Relaxed surfaces of KNaSi2O5 (P21/c)

Miller indices refer to the conventional cell with roughly a = 4.9 Å, b = 13.6 Å, c = 7.5 Å, beta = 91.2°. A slab's termination, or an adsorbate's site, needn't be the most stable one. Unless it was free, the lattice is the bulk crystal's, which may come from another functional.

A (010) slab (4 K, 4 Na, 20 O and 8 Si atoms), relaxed in r2SCAN+rVV10:
36
Lattice="4.8076 0 0 -0.1679 7.3354 0 0 0 28.8712" pbc="T T F"
O 3.539 4.149 7.722
K 1.007 5.332 7.773
Si 3.281 3.697 9.195
O 1.717 3.253 9.446
O 1.187 0.574 9.911
O 4.117 2.44 9.868
Na 3.47 0.15 9.955
Si 0.881 2.093 10.231
O 3.518 5.038 10.152
Si 3.762 5.246 11.758
O 1.08 2.331 11.869
O 0.536 4.919 12.049
O 3.436 6.738 12.159
Na 1.144 7.183 12.335
O 2.943 4.08 12.58
Si 1.35 3.695 12.781
K 3.814 1.552 13.842
O 0.995 3.455 14.287
O 0.911 7.123 14.584
K 3.73 5.22 15.029
Si 1.434 0.027 16.09
O 3.027 0.412 16.292
Na 1.228 3.515 16.536
O 3.52 3.071 16.713
O 0.62 1.252 16.822
O 0.996 5.999 17.002
Si 3.846 1.578 17.114
Si 0.797 5.76 18.64
O 3.602 1.37 18.72
Na 3.386 3.818 18.916
O 1.103 4.242 18.96
O 4.033 6.108 19.004
O 1.633 6.921 19.425
Si 3.365 0.029 19.677
O 3.623 0.481 21.149
K 1.091 1.664 21.098

A (011) slab (8 K, 8 Na, 40 O and 16 Si atoms), relaxed in r2SCAN+rVV10 with the first 26 atoms held:
72
Lattice="4.8076 0 0 -0.1679 15.3905 0 0 0 28.6385" pbc="T T F"
Si 1.532 2.693 12.021
Si 3.851 13.24 12.193
O 3.119 3.069 12.266
O 1.153 1.293 12.603
O 0.712 3.986 12.626
O 3.739 9.045 12.707
O 3.564 11.699 12.718
Si 3.935 4.385 12.821
O 3.55 14.276 13.339
Na 1.26 14.683 13.567
Na 3.463 7.145 13.857
K 0.922 10.492 14.229
O 3.634 4.78 14.315
O 1.174 7.114 14.324
K 3.885 1.403 14.41
Na 1.344 4.749 14.781
Na 3.379 12.602 15.071
O 1.09 13.009 15.3
Si 0.873 7.51 15.817
O 1.244 0.195 15.92
O 1.069 2.849 15.931
O 4.096 7.909 16.012
O 3.655 10.601 16.036
O 1.689 8.825 16.372
Si 0.789 14.045 16.446
Si 3.275 9.201 16.617
O 1.328 3.43 7.877
K 1.159 6.917 8.005
Na 1.585 1.242 8.279
Na 3.508 9.095 8.845
O 1.218 9.445 8.879
Si 1.006 3.893 9.329
O 3.729 6.968 9.428
O 1.25 12.102 9.469
O 1.143 14.84 9.496
O 4.248 4.313 9.582
O 1.818 5.224 9.91
Si 0.97 10.581 9.963
Si 3.407 5.587 10.13
Si 1.455 13.517 10.288
O 1.312 2.658 10.388
O 4.2 10.49 10.448
K 4.021 0.687 10.805
O 3.012 13.499 10.817
O 1.791 10.279 11.37
K 1.002 7.593 11.665
O 0.609 13.342 11.712
O 3.635 5.655 11.784
Si 3.364 10.306 11.851
Si 1.444 1.589 16.788
O 1.172 6.239 16.854
O 4.031 13.943 16.926
K 3.805 4.302 16.973
O 3.016 1.615 17.268
K 0.786 11.207 17.834
O 1.627 13.785 17.822
O 0.608 1.404 18.19
O 3.496 9.236 18.251
Si 3.185 13.768 18.351
Si 1.401 6.308 18.509
Si 3.838 1.313 18.675
O 2.989 6.67 18.728
O 0.56 7.581 19.057
O 3.497 12.444 19.142
O 1.079 4.926 19.21
O 3.389 15.183 19.17
Si 3.802 8.001 19.31
O 3.589 2.449 19.759
Na 1.299 2.8 19.794
Na 3.223 10.652 20.36
K 3.649 4.977 20.633
O 3.479 8.464 20.761
